Relaxed structures from a DFT study of interstitial H at the coincidence interface of Al3Sc(111) with N-terminated TiN(111)

They can include metastable forms and reference structures, such as a clean host or a free molecule. Learned potentials proposed many of the starting structures, and made any amorphous part.

A periodic cell (Al54HN48Sc18Ti36), relaxed in r2SCAN with the first 36 atoms held:
157
Lattice="8.6688 5.0049 0 -8.6688 5.0049 0 2.8896 -1.6683 21.8474" pbc="T T T"
Ti 1.438 -0.829 17.757
Ti -2.889 1.67 17.79
Ti -0.014 1.67 17.79
Ti 2.89 1.67 17.79
Ti 5.765 1.67 17.79
Ti -4.341 4.185 17.79
Ti -1.451 4.177 17.757
Ti 1.438 4.185 17.79
Ti 4.328 4.176 17.757
Ti 7.218 4.185 17.79
Ti 0.001 6.675 17.79
Ti 2.876 6.675 17.79
N 0.024 -0.012 19.089
N 2.853 -0.012 19.089
N -1.451 2.543 19.089
N 4.328 2.543 19.089
N -2.866 4.993 19.089
N -0.037 4.993 19.089
N 2.913 4.993 19.089
N 5.742 4.993 19.089
N 1.438 7.548 19.089
N -4.341 2.508 19.23
N 1.438 2.508 19.23
N 7.218 2.508 19.23
Al 1.438 0.788 20.223
Al -5.83 3.368 20.223
Al -2.852 3.368 20.223
Al -0.051 3.368 20.223
Al 2.928 3.368 20.223
Al 5.728 3.368 20.223
Al 8.707 3.368 20.223
Al -1.451 5.793 20.223
Al 4.328 5.793 20.223
Sc -1.451 0.84 20.412
Sc 4.328 0.84 20.412
Sc 1.438 5.845 20.412
Sc -1.452 0.841 0.821
Al 1.438 0.831 0.836
Al -5.795 3.349 0.835
Al -2.889 3.349 0.837
Al -0.016 3.349 0.836
Al 2.89 3.349 0.838
Al 5.763 3.35 0.835
Sc -4.342 5.847 0.819
Al -1.451 5.836 0.837
Sc 1.438 5.846 0.821
Al 4.328 5.837 0.838
Al 0.001 8.354 0.838
Al -2.891 1.672 3.208
Al -0.013 1.673 3.207
Al 2.883 1.675 3.2
Sc -7.233 4.177 3.186
Al -4.342 4.178 3.2
Sc -1.45 4.177 3.186
Al 1.438 4.184 3.208
Sc 4.328 4.179 3.186
Al 7.217 4.185 3.208
Al -2.897 6.68 3.199
Al 0 6.677 3.208
Al 2.878 6.677 3.207
Al 4.328 2.518 5.54
Al -5.792 5.009 5.542
Al -2.89 5.009 5.541
Al -0.014 0.009 5.561
Sc -4.341 2.515 5.588
Al -1.449 2.503 5.561
Sc 1.441 2.509 5.588
Al 0.002 5.014 5.561
Al 2.878 5.019 5.56
Al 5.777 5.019 5.561
Sc -1.455 7.514 5.588
Al 1.436 7.509 5.561
Sc -1.45 0.842 7.948
Al 1.444 0.854 7.943
Al -5.772 3.343 7.946
Al -2.908 3.342 7.943
Al 0.006 3.338 7.938
Al 2.875 3.334 7.944
Al 5.782 3.335 7.945
Sc -4.339 5.849 7.861
Sc 1.439 5.848 7.949
Al -1.455 5.859 7.943
Al 4.329 5.861 7.938
Al -0.017 8.343 7.937
H -4.342 5.848 9.703
Sc -1.441 4.174 10.212
Sc 4.328 4.193 10.211
Sc 1.427 9.179 10.213
Al -2.848 1.648 10.4
Al -0.055 1.65 10.398
Al 2.866 1.687 10.411
Al -4.342 4.16 10.41
Al 1.437 4.237 10.399
Al 7.217 4.237 10.399
Al -2.879 6.692 10.409
Al 0.044 6.654 10.399
Al 2.835 6.654 10.398
N 1.422 2.522 11.416
N 7.234 2.522 11.414
N 4.328 7.499 11.416
N -0.039 0.029 11.537
N 2.916 0.028 11.49
N -1.452 2.475 11.536
N 4.328 2.474 11.49
N -2.93 5.033 11.49
N 0.026 5.034 11.536
N 2.849 5.031 11.537
N 5.806 5.032 11.536
N 1.44 7.479 11.536
Ti 1.44 0.83 12.833
Ti 4.328 0.842 12.84
Ti -0.01 3.346 12.836
Ti 2.895 3.348 12.832
Ti 5.761 3.348 12.833
Ti 8.666 3.346 12.835
Ti -5.795 3.351 12.833
Ti -2.887 3.352 12.832
Ti -1.454 5.835 12.832
Ti 4.328 5.842 12.836
Ti -1.452 0.842 12.867
Ti 1.438 5.846 12.867
N 1.438 -0.827 14.054
N -2.902 1.68 14.068
N 0 1.678 14.068
N 2.879 1.677 14.062
N 5.776 1.677 14.062
N -4.341 4.174 14.062
N -1.451 4.178 14.053
N 1.439 4.17 14.069
N 4.327 4.178 14.054
N 7.216 4.171 14.069
N -0.014 6.683 14.068
N 2.888 6.685 14.068
Ti -0.005 0.008 15.311
Ti 2.886 0.009 15.307
Ti -4.341 2.509 15.31
Ti -1.453 2.511 15.311
Ti 1.438 2.51 15.31
Ti 4.328 2.506 15.306
Ti 7.218 2.509 15.31
Ti -2.899 5.013 15.307
Ti -0.009 5.013 15.311
Ti 2.884 5.009 15.311
Ti 5.772 5.009 15.311
Ti 1.44 7.516 15.311
N -1.451 0.841 16.568
N 1.44 0.847 16.554
N 4.328 0.841 16.569
N -5.78 3.341 16.554
N -2.902 3.341 16.555
N 0 3.34 16.555
N 2.879 3.339 16.554
N 5.778 3.339 16.554
N 8.656 3.339 16.554
N 1.439 5.845 16.568
N -1.452 5.852 16.554
N 4.328 5.853 16.555

A periodic cell (Al54HN48Sc18Ti36), relaxed in r2SCAN with the first 36 atoms held:
157
Lattice="8.6688 5.0049 0 -8.6688 5.0049 0 2.8896 -1.6683 21.8474" pbc="T T T"
Ti 1.438 -0.829 17.757
Ti -2.889 1.67 17.79
Ti -0.014 1.67 17.79
Ti 2.89 1.67 17.79
Ti 5.765 1.67 17.79
Ti -4.341 4.185 17.79
Ti -1.451 4.177 17.757
Ti 1.438 4.185 17.79
Ti 4.328 4.176 17.757
Ti 7.218 4.185 17.79
Ti 0.001 6.675 17.79
Ti 2.876 6.675 17.79
N 0.024 -0.012 19.089
N 2.853 -0.012 19.089
N -1.451 2.543 19.089
N 4.328 2.543 19.089
N -2.866 4.993 19.089
N -0.037 4.993 19.089
N 2.913 4.993 19.089
N 5.742 4.993 19.089
N 1.438 7.548 19.089
N -4.341 2.508 19.23
N 1.438 2.508 19.23
N 7.218 2.508 19.23
Al 1.438 0.788 20.223
Al -5.83 3.368 20.223
Al -2.852 3.368 20.223
Al -0.051 3.368 20.223
Al 2.928 3.368 20.223
Al 5.728 3.368 20.223
Al 8.707 3.368 20.223
Al -1.451 5.793 20.223
Al 4.328 5.793 20.223
Sc -1.451 0.84 20.412
Sc 4.328 0.84 20.412
Sc 1.438 5.845 20.412
Sc -1.447 0.844 0.819
Al 1.442 0.83 0.833
Al -5.793 3.355 0.833
Al -2.884 3.352 0.837
Al -0.015 3.353 0.832
Al 2.897 3.352 0.832
Al 5.768 3.352 0.832
Sc -4.337 5.849 0.819
Al -1.446 5.836 0.835
Sc 1.442 5.849 0.819
Al 4.333 5.839 0.834
Al 0.006 8.357 0.836
Al -2.882 1.676 3.204
Al -0.003 1.677 3.197
Al 2.896 1.676 3.199
Sc -7.224 4.183 3.187
Al -4.334 4.188 3.204
Sc -1.444 4.179 3.187
Al 1.445 4.188 3.199
Sc 4.338 4.184 3.171
Al 7.226 4.189 3.205
Al -2.887 6.683 3.196
Al 0.007 6.682 3.204
Al 2.89 6.687 3.196
Al 4.346 2.493 5.518
Al 2.877 5.036 5.519
Al -0.006 0.02 5.559
Sc -4.331 2.515 5.58
Al -1.44 2.505 5.559
Sc 1.449 2.517 5.568
Al -5.779 5.017 5.561
Al -2.889 5.017 5.553
Al 0.001 5.017 5.56
Al 5.776 5.014 5.56
Sc -1.442 7.522 5.579
Al 1.446 7.52 5.552
Al 2.954 3.383 7.782
Sc -1.444 0.846 7.947
Al -5.768 3.344 7.934
Al -2.886 3.344 7.92
Al 5.794 3.334 7.938
Sc -4.318 5.83 7.926
Al -1.443 5.863 7.932
Sc 1.436 5.875 7.925
Al 4.33 5.87 7.937
Al 0 8.357 7.92
Al 1.464 0.878 7.95
Al 0.038 3.349 7.952
H 2.739 3.262 9.599
Sc -7.23 4.185 10.208
Sc -1.448 4.179 10.209
Sc 4.319 4.175 10.184
Al 2.923 1.641 10.428
Al -0.046 1.654 10.398
Al -4.342 4.225 10.398
Al 1.427 4.233 10.429
Al 7.208 4.235 10.398
Al 5.816 6.647 10.398
Al -2.944 6.658 10.392
Al 0.033 6.659 10.397
Al 2.838 6.653 10.392
N -4.341 2.511 11.387
N 1.424 2.505 11.431
N 7.216 2.513 11.387
N -0.04 0.024 11.534
N 2.914 0.02 11.539
N -1.454 2.476 11.533
N 4.328 2.473 11.535
N -2.929 5.032 11.529
N 0.018 5.036 11.539
N 2.849 5.033 11.536
N 5.802 5.031 11.535
N 1.438 7.48 11.528
Ti 1.433 0.831 12.837
Ti -5.792 3.345 12.832
Ti -2.89 3.348 12.829
Ti -0.018 3.345 12.837
Ti 2.892 3.349 12.835
Ti 5.762 3.346 12.829
Ti 8.669 3.348 12.829
Ti -1.455 5.84 12.832
Ti 4.324 5.836 12.829
Ti -1.45 0.843 12.866
Ti 4.327 0.836 12.867
Ti 1.432 5.849 12.868
N 1.437 -0.83 14.054
N -2.904 1.678 14.064
N -0.003 1.678 14.07
N 2.876 1.677 14.068
N 5.776 1.68 14.067
N -4.343 4.168 14.069
N -1.455 4.178 14.054
N 1.436 4.171 14.068
N 4.327 4.178 14.053
N 7.215 4.17 14.064
N -0.016 6.684 14.069
N 2.888 6.682 14.066
Ti -0.009 0.006 15.313
Ti 2.882 0.006 15.313
Ti -4.342 2.51 15.313
Ti -1.453 2.508 15.313
Ti 1.436 2.508 15.312
Ti 4.327 2.509 15.312
Ti 7.218 2.509 15.313
Ti -2.897 5.011 15.309
Ti -0.008 5.011 15.313
Ti 2.883 5.012 15.312
Ti 5.771 5.011 15.308
Ti 1.438 7.514 15.309
N -1.453 0.84 16.57
N 1.438 0.847 16.555
N 4.328 0.84 16.569
N -5.78 3.339 16.555
N -2.902 3.34 16.556
N -0.002 3.34 16.556
N 2.877 3.339 16.556
N 5.779 3.34 16.555
N 8.657 3.339 16.555
N 1.438 5.845 16.569
N -1.452 5.853 16.555
N 4.328 5.853 16.555

A periodic cell (Al54HN48Sc18Ti36), relaxed in r2SCAN with the first 36 atoms held:
157
Lattice="8.6688 5.0049 0 -8.6688 5.0049 0 2.8896 -1.6683 21.8474" pbc="T T T"
Ti 1.438 -0.829 17.757
Ti -2.889 1.67 17.79
Ti -0.014 1.67 17.79
Ti 2.89 1.67 17.79
Ti 5.765 1.67 17.79
Ti -4.341 4.185 17.79
Ti -1.451 4.177 17.757
Ti 1.438 4.185 17.79
Ti 4.328 4.176 17.757
Ti 7.218 4.185 17.79
Ti 0.001 6.675 17.79
Ti 2.876 6.675 17.79
N 0.024 -0.012 19.089
N 2.853 -0.012 19.089
N -1.451 2.543 19.089
N 4.328 2.543 19.089
N -2.866 4.993 19.089
N -0.037 4.993 19.089
N 2.913 4.993 19.089
N 5.742 4.993 19.089
N 1.438 7.548 19.089
N -4.341 2.508 19.23
N 1.438 2.508 19.23
N 7.218 2.508 19.23
Al 1.438 0.788 20.223
Al -5.83 3.368 20.223
Al -2.852 3.368 20.223
Al -0.051 3.368 20.223
Al 2.928 3.368 20.223
Al 5.728 3.368 20.223
Al 8.707 3.368 20.223
Al -1.451 5.793 20.223
Al 4.328 5.793 20.223
Sc -1.451 0.84 20.412
Sc 4.328 0.84 20.412
Sc 1.438 5.845 20.412
Sc -1.452 0.844 0.82
Al 1.438 0.832 0.836
Al -5.796 3.353 0.835
Al -2.887 3.353 0.836
Al -0.017 3.353 0.834
Al 2.892 3.353 0.836
Al 5.763 3.353 0.834
Sc -4.342 5.849 0.822
Al -1.451 5.837 0.836
Sc 1.437 5.849 0.821
Al 4.327 5.838 0.837
Al 0.002 8.358 0.836
Al -2.89 1.677 3.203
Al -0.012 1.677 3.203
Al 2.888 1.676 3.206
Sc -7.231 4.181 3.186
Al -4.341 4.186 3.207
Sc -1.451 4.181 3.186
Al 1.437 4.188 3.204
Sc 4.328 4.183 3.186
Al 7.217 4.188 3.205
Al -2.9 6.681 3.205
Al 0 6.682 3.204
Al 2.878 6.682 3.203
Al 4.328 2.516 5.55
Al 2.878 5.028 5.55
Al -0.012 0.017 5.556
Sc -4.34 2.515 5.578
Al -1.453 2.513 5.557
Sc 1.437 2.514 5.579
Al -5.782 5.018 5.558
Al -2.9 5.018 5.557
Al -0.001 5.022 5.557
Al 5.778 5.027 5.551
Sc -1.45 7.519 5.579
Al 1.441 7.517 5.557
Sc -1.448 0.848 7.947
Al 1.438 0.857 7.932
Al -0.022 3.35 7.927
Al -5.773 3.352 7.933
Al -2.907 3.352 7.931
Al 2.787 3.368 7.907
Al 5.869 3.369 7.907
Sc -4.341 5.879 7.939
Al -1.451 5.862 7.933
Sc 1.438 5.854 7.947
Al 4.328 5.872 7.929
Al 0.01 8.354 7.926
H 4.328 2.683 8.793
Sc -7.232 4.181 10.21
Sc -1.451 4.181 10.21
Sc 4.327 4.182 10.175
Al 2.912 1.642 10.422
Al -2.86 1.652 10.398
Al -0.055 1.652 10.396
Al -4.342 4.227 10.394
Al 1.444 4.229 10.398
Al 7.21 4.229 10.398
Al -2.924 6.647 10.42
Al 0.042 6.656 10.398
Al 2.847 6.658 10.397
N -4.341 2.514 11.397
N 1.434 2.513 11.4
N 7.222 2.513 11.4
N -0.04 0.025 11.532
N 2.914 0.021 11.534
N -1.453 2.476 11.53
N 4.328 2.472 11.512
N -2.927 5.026 11.535
N 0.027 5.03 11.531
N 2.855 5.03 11.531
N 5.801 5.031 11.529
N 1.44 7.481 11.53
Ti 1.434 0.831 12.834
Ti -5.793 3.346 12.834
Ti -2.889 3.347 12.833
Ti -0.014 3.347 12.832
Ti 2.893 3.348 12.828
Ti 5.763 3.347 12.829
Ti 8.669 3.347 12.831
Ti -1.448 5.836 12.834
Ti 4.327 5.833 12.828
Ti -1.451 0.841 12.863
Ti 4.328 0.838 12.865
Ti 1.437 5.846 12.863
N 1.437 -0.828 14.053
N -2.903 1.677 14.066
N -0.002 1.677 14.067
N 2.877 1.678 14.065
N 5.778 1.678 14.065
N -4.341 4.169 14.068
N -1.451 4.177 14.053
N 1.439 4.169 14.066
N 4.328 4.176 14.051
N 7.216 4.17 14.066
N -0.012 6.682 14.068
N 2.889 6.682 14.066
Ti -0.007 0.006 15.312
Ti 2.883 0.006 15.311
Ti -4.341 2.508 15.313
Ti -1.451 2.508 15.31
Ti 1.438 2.508 15.31
Ti 4.328 2.509 15.31
Ti 7.218 2.508 15.31
Ti -2.896 5.011 15.31
Ti -0.006 5.011 15.312
Ti 2.884 5.01 15.309
Ti 5.772 5.01 15.309
Ti 1.438 7.513 15.311
N -1.452 0.84 16.569
N 1.439 0.847 16.554
N 4.328 0.84 16.569
N -5.78 3.339 16.555
N -2.901 3.34 16.555
N 0 3.339 16.555
N 2.877 3.339 16.555
N 5.779 3.339 16.554
N 8.657 3.339 16.555
N 1.439 5.845 16.569
N -1.451 5.852 16.554
N 4.328 5.852 16.554

A periodic cell (Al54HN48Sc18Ti36), relaxed in r2SCAN with the first 36 atoms held:
157
Lattice="8.6688 5.0049 0 -8.6688 5.0049 0 2.8896 -1.6683 21.8474" pbc="T T T"
Ti 1.438 -0.829 17.757
Ti -2.889 1.67 17.79
Ti -0.014 1.67 17.79
Ti 2.89 1.67 17.79
Ti 5.765 1.67 17.79
Ti -4.341 4.185 17.79
Ti -1.451 4.177 17.757
Ti 1.438 4.185 17.79
Ti 4.328 4.176 17.757
Ti 7.218 4.185 17.79
Ti 0.001 6.675 17.79
Ti 2.876 6.675 17.79
N 0.024 -0.012 19.089
N 2.853 -0.012 19.089
N -1.451 2.543 19.089
N 4.328 2.543 19.089
N -2.866 4.993 19.089
N -0.037 4.993 19.089
N 2.913 4.993 19.089
N 5.742 4.993 19.089
N 1.438 7.548 19.089
N -4.341 2.508 19.23
N 1.438 2.508 19.23
N 7.218 2.508 19.23
Al 1.438 0.788 20.223
Al -5.83 3.368 20.223
Al -2.852 3.368 20.223
Al -0.051 3.368 20.223
Al 2.928 3.368 20.223
Al 5.728 3.368 20.223
Al 8.707 3.368 20.223
Al -1.451 5.793 20.223
Al 4.328 5.793 20.223
Sc -1.451 0.84 20.412
Sc 4.328 0.84 20.412
Sc 1.438 5.845 20.412
Sc -1.452 0.843 0.824
Al 1.438 0.83 0.838
Al -5.796 3.35 0.836
Al -2.888 3.349 0.84
Al -0.016 3.349 0.838
Al 2.893 3.35 0.838
Al 5.762 3.35 0.836
Sc -4.34 5.845 0.824
Al -1.452 5.836 0.839
Sc 1.436 5.846 0.823
Al 4.328 5.835 0.838
Al 0.003 8.355 0.839
Al -2.891 1.675 3.211
Al -0.011 1.675 3.21
Al 2.888 1.673 3.207
Sc -7.231 4.177 3.188
Al -4.339 4.182 3.212
Sc -1.452 4.177 3.19
Al 1.437 4.183 3.211
Sc 4.328 4.177 3.189
Al 7.217 4.182 3.207
Al -2.899 6.676 3.21
Al -0.003 6.676 3.21
Al 2.88 6.678 3.206
Al -0.012 0.011 5.557
Sc -4.338 2.512 5.59
Al -1.45 2.516 5.575
Sc 1.437 2.512 5.589
Al 4.328 2.504 5.556
Al -5.78 5.016 5.557
Al -2.892 5.01 5.575
Al -0.011 5.01 5.576
Al 2.877 5.016 5.556
Al 5.778 5.016 5.557
Sc -1.451 7.514 5.59
Al 1.439 7.509 5.556
Al 1.452 0.825 7.924
Al 2.906 3.341 7.924
Al 5.764 3.365 7.927
Al 4.315 5.83 7.924
Sc 7.218 5.838 7.946
Sc -4.347 5.851 7.946
Sc 1.446 5.851 7.947
Al 2.861 8.348 7.925
Al 0.003 8.37 7.924
Al -3.021 3.271 7.974
Al 0.119 3.27 7.976
Al -1.452 5.994 7.977
H -1.451 4.179 8.234
Sc -7.231 4.18 10.216
Sc -1.452 4.18 10.156
Sc 4.327 4.18 10.216
Al 2.929 1.65 10.397
Al -2.848 1.66 10.399
Al -0.054 1.66 10.397
Al -4.331 4.23 10.399
Al 1.428 4.231 10.399
Al 7.216 4.233 10.397
Al -2.935 6.649 10.397
Al 0.032 6.648 10.399
Al 2.836 6.655 10.395
N -4.344 2.511 11.392
N 1.442 2.511 11.392
N 7.218 2.516 11.392
N -0.038 0.029 11.531
N 2.916 0.026 11.53
N -1.451 2.48 11.534
N 4.33 2.475 11.531
N -2.925 5.03 11.536
N 0.022 5.03 11.535
N 2.85 5.03 11.532
N 5.803 5.035 11.531
N 1.436 7.48 11.531
Ti 1.437 0.834 12.83
Ti -5.791 3.348 12.83
Ti 2.889 3.348 12.829
Ti 5.767 3.347 12.83
Ti 8.669 3.348 12.829
Ti -2.886 3.35 12.823
Ti -0.017 3.35 12.823
Ti -1.452 5.834 12.823
Ti 4.327 5.839 12.83
Ti 4.32 0.846 12.865
Ti 7.217 5.839 12.865
Ti 1.445 5.85 12.865
N -1.452 4.178 14.048
N 1.438 -0.827 14.051
N -2.901 1.68 14.064
N -0.002 1.68 14.064
N 2.876 1.679 14.067
N 5.779 1.677 14.064
N -4.34 4.171 14.065
N 1.436 4.171 14.064
N 4.328 4.178 14.051
N 7.217 4.17 14.068
N -0.014 6.682 14.064
N 2.889 6.684 14.067
Ti -0.007 0.007 15.31
Ti 2.883 0.007 15.31
Ti -4.344 2.508 15.31
Ti -1.452 2.51 15.309
Ti 1.441 2.508 15.309
Ti 4.328 2.509 15.311
Ti 7.217 2.513 15.311
Ti -2.896 5.012 15.309
Ti -0.007 5.012 15.309
Ti 2.883 5.012 15.311
Ti 5.773 5.013 15.31
Ti 1.438 7.514 15.31
N -1.451 0.841 16.569
N 1.439 0.848 16.554
N 4.329 0.84 16.569
N -5.78 3.34 16.555
N -2.902 3.339 16.554
N 0 3.34 16.553
N 2.877 3.34 16.555
N 5.778 3.34 16.555
N 8.657 3.34 16.555
N 1.438 5.845 16.568
N -1.451 5.853 16.553
N 4.328 5.852 16.555

A periodic cell (Al54HN48Sc18Ti36), relaxed in r2SCAN with the first 36 atoms held:
157
Lattice="8.6688 5.0049 0 -8.6688 5.0049 0 2.8896 -1.6683 21.8474" pbc="T T T"
Ti 1.438 -0.829 17.757
Ti -2.889 1.67 17.79
Ti -0.014 1.67 17.79
Ti 2.89 1.67 17.79
Ti 5.765 1.67 17.79
Ti -4.341 4.185 17.79
Ti -1.451 4.177 17.757
Ti 1.438 4.185 17.79
Ti 4.328 4.176 17.757
Ti 7.218 4.185 17.79
Ti 0.001 6.675 17.79
Ti 2.876 6.675 17.79
N 0.024 -0.012 19.089
N 2.853 -0.012 19.089
N -1.451 2.543 19.089
N 4.328 2.543 19.089
N -2.866 4.993 19.089
N -0.037 4.993 19.089
N 2.913 4.993 19.089
N 5.742 4.993 19.089
N 1.438 7.548 19.089
N -4.341 2.508 19.23
N 1.438 2.508 19.23
N 7.218 2.508 19.23
Al 1.438 0.788 20.223
Al -5.83 3.368 20.223
Al -2.852 3.368 20.223
Al -0.051 3.368 20.223
Al 2.928 3.368 20.223
Al 5.728 3.368 20.223
Al 8.707 3.368 20.223
Al -1.451 5.793 20.223
Al 4.328 5.793 20.223
Sc -1.451 0.84 20.412
Sc 4.328 0.84 20.412
Sc 1.438 5.845 20.412
Al 1.436 0.822 0.831
Al -2.888 3.344 0.838
Al -0.016 3.345 0.835
Al 2.892 3.346 0.835
Al 5.762 3.346 0.832
Sc -4.342 5.839 0.815
Al -1.449 5.827 0.831
Sc 1.439 5.841 0.822
Al 4.328 5.831 0.834
Sc 7.216 5.842 0.821
Al 0.003 8.35 0.836
Al 2.874 8.348 0.836
Al -0.015 1.665 3.201
Al 2.871 1.662 3.181
Al -4.341 4.181 3.207
Sc -1.451 4.169 3.187
Al 1.438 4.18 3.204
Sc 4.328 4.166 3.189
Al 7.217 4.18 3.203
Al -2.883 6.667 3.179
Al 0.003 6.67 3.202
Al 2.884 6.669 3.205
Al 5.773 6.669 3.207
Sc 1.438 9.174 3.186
Al 4.328 2.438 5.449
Al -1.457 2.497 5.558
Sc 1.42 2.506 5.57
Al -5.79 5.009 5.559
Al -2.891 5.01 5.559
Al 0.003 5.011 5.556
Al 2.884 4.998 5.57
Al 5.772 4.999 5.57
Al 8.653 5.012 5.555
Sc -1.431 7.51 5.57
Al 1.446 7.502 5.557
Sc 4.329 7.51 5.582
H 4.335 2.697 7.261
Sc -1.453 0.842 7.947
Al 1.434 0.851 7.935
Al -5.768 3.344 7.935
Al -2.914 3.344 7.935
Al -0.032 3.345 7.926
Sc 1.441 5.848 7.947
Al 4.328 5.842 7.926
Sc -4.341 5.888 7.929
Al -1.447 5.855 7.935
Al 0.021 8.35 7.923
Al 2.754 3.341 8.003
Al 5.904 3.34 8.007
Sc -7.227 4.184 10.212
Sc -1.456 4.183 10.212
Sc 4.327 4.186 10.22
Al -2.854 1.658 10.399
Al -0.047 1.654 10.393
Al 2.924 1.659 10.397
Al -4.342 4.226 10.393
Al 1.437 4.235 10.408
Al 7.217 4.236 10.409
Al -2.937 6.665 10.396
Al 0.034 6.659 10.394
Al 2.84 6.663 10.398
N -4.341 2.513 11.399
N 1.437 2.515 11.398
N 7.22 2.516 11.398
N -0.037 0.029 11.531
N 2.917 0.031 11.526
N -1.452 2.478 11.533
N 4.328 2.479 11.535
N -2.93 5.035 11.526
N 0.024 5.034 11.53
N 2.851 5.036 11.537
N 5.804 5.036 11.536
N 1.438 7.483 11.532
Ti 1.439 0.835 12.832
Ti -5.794 3.35 12.832
Ti -0.014 3.349 12.832
Ti 2.889 3.349 12.834
Ti 5.767 3.349 12.835
Ti 8.67 3.349 12.831
Ti -2.888 3.35 12.831
Ti -1.453 5.84 12.832
Ti 4.327 5.84 12.834
Ti -1.452 0.844 12.865
Ti 4.328 0.841 12.861
Ti 1.437 5.849 12.865
N 1.438 -0.826 14.052
N -2.902 1.68 14.067
N -0.001 1.68 14.067
N 2.877 1.679 14.067
N 5.778 1.679 14.067
N -4.341 4.172 14.067
N -1.452 4.179 14.052
N 1.437 4.172 14.068
N 4.328 4.179 14.054
N 7.218 4.172 14.068
N -0.013 6.685 14.067
N 2.888 6.685 14.067
Ti -0.006 0.008 15.31
Ti 2.883 0.008 15.311
Ti -4.341 2.51 15.311
Ti -1.452 2.51 15.311
Ti 1.438 2.51 15.312
Ti 4.328 2.51 15.31
Ti 7.218 2.51 15.312
Ti -2.896 5.013 15.311
Ti -0.007 5.012 15.31
Ti 2.883 5.013 15.312
Ti 5.773 5.013 15.312
Ti 1.438 7.515 15.311
N -1.451 0.841 16.569
N 1.439 0.848 16.554
N 4.328 0.841 16.569
N -5.78 3.34 16.555
N -2.902 3.341 16.555
N -0.001 3.341 16.555
N 2.877 3.34 16.555
N 5.779 3.34 16.555
N 8.657 3.34 16.555
N 1.438 5.846 16.569
N -1.451 5.853 16.555
N 4.328 5.853 16.555

A periodic cell (Al54HN48Sc18Ti36), relaxed in r2SCAN with the first 36 atoms held:
157
Lattice="8.6688 5.0049 0 -8.6688 5.0049 0 2.8896 -1.6683 21.8474" pbc="T T T"
Ti 1.438 -0.829 17.757
Ti -2.889 1.67 17.79
Ti -0.014 1.67 17.79
Ti 2.89 1.67 17.79
Ti 5.765 1.67 17.79
Ti -4.341 4.185 17.79
Ti -1.451 4.177 17.757
Ti 1.438 4.185 17.79
Ti 4.328 4.176 17.757
Ti 7.218 4.185 17.79
Ti 0.001 6.675 17.79
Ti 2.876 6.675 17.79
N 0.024 -0.012 19.089
N 2.853 -0.012 19.089
N -1.451 2.543 19.089
N 4.328 2.543 19.089
N -2.866 4.993 19.089
N -0.037 4.993 19.089
N 2.913 4.993 19.089
N 5.742 4.993 19.089
N 1.438 7.548 19.089
N -4.341 2.508 19.23
N 1.438 2.508 19.23
N 7.218 2.508 19.23
Al 1.438 0.788 20.223
Al -5.83 3.368 20.223
Al -2.852 3.368 20.223
Al -0.051 3.368 20.223
Al 2.928 3.368 20.223
Al 5.728 3.368 20.223
Al 8.707 3.368 20.223
Al -1.451 5.793 20.223
Al 4.328 5.793 20.223
Sc -1.451 0.84 20.412
Sc 4.328 0.84 20.412
Sc 1.438 5.845 20.412
Al 1.44 0.838 0.836
Sc -1.451 0.852 0.822
Al -5.794 3.36 0.834
Al -2.887 3.36 0.833
Al -0.015 3.36 0.832
Al 2.895 3.36 0.833
Al 5.765 3.36 0.835
Al -1.451 5.843 0.834
Al 4.328 5.843 0.836
Sc -4.34 5.857 0.82
Sc 1.44 5.857 0.819
Al 0.005 8.366 0.833
Al -2.894 1.69 3.201
Al -0.01 1.689 3.201
Al 2.891 1.689 3.2
Sc -7.23 4.193 3.185
Al -4.341 4.199 3.201
Sc -1.453 4.194 3.178
Al 1.441 4.199 3.198
Sc 4.331 4.195 3.188
Al 7.219 4.202 3.207
Al -2.9 6.695 3.203
Al -0.002 6.699 3.194
Al 2.878 6.692 3.204
Al -1.455 2.529 5.547
Al 0.018 5.066 5.511
Al -0.007 0.031 5.562
Sc -4.347 2.53 5.572
Sc 1.444 2.528 5.566
Al 4.333 2.531 5.557
Al -5.777 5.038 5.553
Al -2.9 5.039 5.554
Al 2.889 5.033 5.561
Al 5.789 5.043 5.567
Sc -1.45 7.54 5.574
Al 1.439 7.535 5.555
Al 0.012 3.481 7.765
Al 1.464 0.856 7.927
Al -5.776 3.366 7.932
Al -2.953 3.383 7.906
Al 2.869 3.357 7.936
Al 5.793 3.382 7.926
Sc -4.336 5.886 7.936
Al -1.456 5.892 7.935
Sc 1.447 5.871 7.947
Al 4.341 5.871 7.932
Al -0.021 8.367 7.926
Sc -1.412 0.926 7.973
H -0.678 2.532 9.112
Sc -7.232 4.181 10.2
Sc -1.435 4.163 10.167
Sc 4.332 4.176 10.209
Al 2.921 1.654 10.384
Al -4.338 4.234 10.393
Al 7.216 4.219 10.399
Al 1.46 4.26 10.399
Al -2.93 6.647 10.392
Al 0.031 6.658 10.399
Al 2.841 6.668 10.394
Al 5.804 6.654 10.417
Al -0.04 1.587 10.482
N -4.342 2.515 11.393
N 1.426 2.519 11.362
N 7.216 2.508 11.398
N 2.913 0.028 11.525
N -1.452 2.465 11.535
N 4.327 2.472 11.529
N -2.921 5.021 11.52
N 0.025 5.028 11.523
N 2.857 5.035 11.532
N 5.805 5.025 11.533
N 1.437 7.48 11.536
N 8.631 5.006 11.565
Ti 1.446 0.826 12.843
Ti -5.793 3.348 12.829
Ti -2.886 3.344 12.828
Ti -0.015 3.349 12.829
Ti 2.889 3.344 12.826
Ti 5.763 3.341 12.832
Ti 8.672 3.341 12.836
Ti -1.454 5.829 12.825
Ti 4.323 5.832 12.834
Ti 4.327 0.84 12.857
Ti 1.438 5.844 12.864
Ti 7.208 5.835 12.881
N 1.439 -0.831 14.056
N -2.905 1.676 14.069
N -0.001 1.676 14.068
N 2.879 1.676 14.067
N 5.779 1.673 14.064
N -4.34 4.169 14.063
N -1.452 4.174 14.051
N 1.438 4.168 14.066
N 4.326 4.174 14.052
N 7.216 4.163 14.072
N -0.014 6.678 14.067
N 2.887 6.682 14.067
Ti -0.007 0.004 15.314
Ti 2.884 0.005 15.311
Ti -4.34 2.506 15.31
Ti -1.451 2.508 15.311
Ti 1.439 2.508 15.311
Ti 4.326 2.506 15.308
Ti 7.216 2.506 15.313
Ti -2.896 5.009 15.308
Ti -0.007 5.008 15.309
Ti 2.882 5.009 15.31
Ti 5.772 5.01 15.316
Ti 1.439 7.512 15.312
N -1.451 0.84 16.57
N 1.439 0.847 16.555
N 4.329 0.839 16.569
N -5.779 3.339 16.555
N -2.902 3.339 16.555
N 0 3.338 16.555
N 2.878 3.339 16.555
N 5.778 3.338 16.555
N 8.657 3.338 16.556
N 1.438 5.844 16.569
N -1.451 5.851 16.554
N 4.327 5.851 16.555
